Relaxed structures: WS2 on PtSTe

In the stack, the two sheets are strained by up to about 3% to share a cell.

The stack (Pt3S11Te3W4), relaxed in r2SCAN+rVV10:
21
Lattice="6.4265 0 0 -3.2133 5.5655 0 0 0 23.4223" pbc="T T F"
S -1.069 1.855 6.977
S 2.142 3.712 6.977
S -1.072 5.564 6.977
Pt 0 0 8.205
Pt 3.214 1.855 8.199
Pt 0 3.711 8.204
Te 4.281 0.005 9.679
Te 1.078 1.855 9.675
Te 4.282 3.706 9.68
S 0.305 2.027 13.314
S 3.522 2.024 13.305
S -1.294 4.811 13.308
S 1.919 4.805 13.311
W 0.31 0.17 14.861
W 3.524 0.17 14.861
W -1.299 2.954 14.861
W 1.916 2.952 14.861
S 0.309 2.025 16.411
S 3.523 2.024 16.409
S -1.296 4.808 16.41
S 1.917 4.807 16.41
